Relaxed crystal structures

CoGeMo2Se6 (P-3m1), relaxed in r2SCAN+rVV10:
{"group": "P-3m1", "cell": {"a": 3.298, "c": 21.286}, "sites": [["Co", "1a", 0, 0, 0], ["Ge", "1b", 0, 0, 0.5], ["Mo", "2d", "1/3", "2/3", 0.2893], ["Se", "2c", 0, 0, 0.2106], ["Se", "2c", 0, 0, 0.3671], ["Se", "2d", "1/3", "2/3", 0.0644]]}

CoGeMo2Se6 (Pm), relaxed in r2SCAN+rVV10:
{"group": "Pm", "cell": {"a": 5.74, "b": 3.394, "c": 41.185, "beta": 90.21}, "sites": [["Co", "1a", 0, 0, 0], ["Co", "1b", 0.5188, 0.5, 0.0605], ["Co", "1a", 0.0203, 0, 0.1184], ["Co", "1b", 0.5047, 0.5, 0.179], ["Ge", "1a", 0.3638, 0, 0.0259], ["Ge", "1b", 0.8672, 0.5, 0.153], ["Ge", "1b", 0.4948, 0.5, 0.9382], ["Ge", "1a", 0.0016, 0, 0.2407], ["Se", "1a", 0.6228, 0, 0.9778], ["Se", "1b", 0.8774, 0.5, 0.0343], ["Se", "1b", 0.1546, 0.5, 0.0833], ["Se", "1a", 0.6549, 0, 0.0956], ["Se", "1a", 0.3803, 0, 0.1447], ["Se", "1b", 0.1286, 0.5, 0.2011], ["Se", "1b", 0.0935, 0.5, 0.9614], ["Se", "1a", 0.5999, 0, 0.2176], ["Mo", "1a", 0.68, 0, 0.3514], ["Mo", "1b", 0.18, 0.5, 0.3508], ["Se", "1a", 0.3465, 0, 0.3111], ["Se", "1b", 0.8418, 0.5, 0.3114], ["Se", "1a", 0.3452, 0, 0.3909], ["Se", "1b", 0.8473, 0.5, 0.3911], ["Mo", "1a", 0.3528, 0, 0.509], ["Mo", "1b", 0.8528, 0.5, 0.509], ["Se", "1a", 0.6865, 0, 0.4691], ["Se", "1b", 0.1867, 0.5, 0.4692], ["Se", "1a", 0.6887, 0, 0.5488], ["Se", "1b", 0.1886, 0.5, 0.5489], ["Mo", "1a", 0.6883, 0, 0.6669], ["Mo", "1b", 0.1883, 0.5, 0.6669], ["Se", "1a", 0.3525, 0, 0.627], ["Se", "1b", 0.8524, 0.5, 0.627], ["Se", "1a", 0.3545, 0, 0.7067], ["Se", "1b", 0.8546, 0.5, 0.7067], ["Mo", "1a", 0.3616, 0, 0.825], ["Mo", "1b", 0.8607, 0.5, 0.8246], ["Se", "1a", 0.694, 0, 0.7848], ["Se", "1b", 0.1958, 0.5, 0.785], ["Se", "1a", 0.6991, 0, 0.8646], ["Se", "1b", 0.1949, 0.5, 0.8646]]}

CoGeMo2Se6 (P1), relaxed in r2SCAN+rVV10:
{"group": "P1", "cell": {"a": 6.591, "b": 6.594, "c": 34.213, "alpha": 89.55, "beta": 88.4, "gamma": 60.06}, "sites": [["Co", "1a", 0, 0, 0], ["Co", "1a", 0.0191, 0.6494, 0.9544], ["Co", "1a", 0.3377, 0.3142, 0.998], ["Co", "1a", 0.3612, 0.9614, 0.9527], ["Co", "1a", 0.6615, 0.3248, 0.9527], ["Co", "1a", 0.6947, 0.6386, 0.9993], ["Ge", "1a", 0.3087, 0.9977, 0.2088], ["Ge", "1a", 0.318, 0.3287, 0.1519], ["Ge", "1a", 0.6423, 0.331, 0.2081], ["Ge", "1a", 0.6513, 0.6616, 0.1519], ["Ge", "1a", 0.9755, 0.6643, 0.2088], ["Ge", "1a", 0.9841, 0.9958, 0.1519], ["Mo", "1a", 0.0799, 0.3465, 0.5892], ["Mo", "1a", 0.0799, 0.8465, 0.5892], ["Mo", "1a", 0.2143, 0.0211, 0.7809], ["Mo", "1a", 0.2154, 0.5201, 0.7809], ["Mo", "1a", 0.2783, 0.0051, 0.3976], ["Mo", "1a", 0.2785, 0.5058, 0.3975], ["Mo", "1a", 0.5799, 0.3465, 0.5892], ["Mo", "1a", 0.5799, 0.8465, 0.5892], ["Mo", "1a", 0.7147, 0.0213, 0.7808], ["Mo", "1a", 0.715, 0.5217, 0.7809], ["Mo", "1a", 0.7775, 0.0053, 0.3975], ["Mo", "1a", 0.7791, 0.5042, 0.3975], ["Se", "1a", 0.0135, 0.6568, 0.0245], ["Se", "1a", 0.0138, 0.9857, 0.93], ["Se", "1a", 0.0401, 0.3559, 0.8296], ["Se", "1a", 0.0402, 0.855, 0.8292], ["Se", "1a", 0.0561, 0.3522, 0.7323], ["Se", "1a", 0.0563, 0.8516, 0.7323], ["Se", "1a", 0.1029, 0.841, 0.4461], ["Se", "1a", 0.1043, 0.3405, 0.4461], ["Se", "1a", 0.1181, 0.8379, 0.3491], ["Se", "1a", 0.1213, 0.3364, 0.3491], ["Se", "1a", 0.2385, 0.0152, 0.6378], ["Se", "1a", 0.2386, 0.5152, 0.6378], ["Se", "1a", 0.2546, 0.0112, 0.5407], ["Se", "1a", 0.2546, 0.5112, 0.5407], ["Se", "1a", 0.3051, 0.6631, 0.2472], ["Se", "1a", 0.3239, 0.6608, 0.1135], ["Se", "1a", 0.3423, 0.3065, 0.9278], ["Se", "1a", 0.3452, 0.9784, 0.0231], ["Se", "1a", 0.5392, 0.8576, 0.8294], ["Se", "1a", 0.5411, 0.3567, 0.8294], ["Se", "1a", 0.5558, 0.8528, 0.7323], ["Se", "1a", 0.5566, 0.3525, 0.7323], ["Se", "1a", 0.6036, 0.3404, 0.4461], ["Se", "1a", 0.6037, 0.8397, 0.4461], ["Se", "1a", 0.6197, 0.3364, 0.3488], ["Se", "1a", 0.6198, 0.8348, 0.3491], ["Se", "1a", 0.636, 0.0018, 0.2472], ["Se", "1a", 0.6575, 0.9937, 0.1133], ["Se", "1a", 0.6625, 0.3272, 0.0255], ["Se", "1a", 0.6961, 0.6349, 0.9266], ["Se", "1a", 0.7385, 0.0152, 0.6378], ["Se", "1a", 0.7386, 0.5152, 0.6378], ["Se", "1a", 0.7546, 0.0112, 0.5407], ["Se", "1a", 0.7546, 0.5112, 0.5407], ["Se", "1a", 0.9663, 0.3328, 0.2472], ["Se", "1a", 0.991, 0.327, 0.1133]]}

CoGeMo2Se6 (P21/c), relaxed in r2SCAN+rVV10:
{"group": "P2_1/c", "cell": {"a": 21.144, "b": 5.741, "c": 13.084, "beta": 91.59}, "sites": [["Co", "4e", 0.0373, 0.2204, 0.1487], ["Co", "4e", 0.1785, 0.6516, 0.1154], ["Ge", "4e", 0.0678, 0.245, 0.4821], ["Ge", "4e", 0.0835, 0.6463, 0.6132], ["Mo", "4e", 0.2329, 0.1699, 0.1339], ["Mo", "4e", 0.3102, 0.6766, 0.1685], ["Mo", "4e", 0.3857, 0.173, 0.2005], ["Mo", "4e", 0.4622, 0.6731, 0.2336], ["Se", "4e", 0.0056, 0.0983, 0.327], ["Se", "4e", 0.0675, 0.6385, 0.4161], ["Se", "4e", 0.1359, 0.146, 0.7151], ["Se", "4e", 0.1764, 0.1215, 0.4786], ["Se", "4e", 0.2154, 0.6586, 0.7581], ["Se", "4e", 0.2503, 0.6554, 0.5143], ["Se", "4e", 0.2904, 0.1608, 0.7885], ["Se", "4e", 0.3275, 0.1592, 0.5463], ["Se", "4e", 0.3682, 0.6597, 0.8231], ["Se", "4e", 0.4045, 0.6599, 0.5788], ["Se", "4e", 0.4433, 0.1601, 0.8552], ["Se", "4e", 0.48, 0.1602, 0.6116]]}
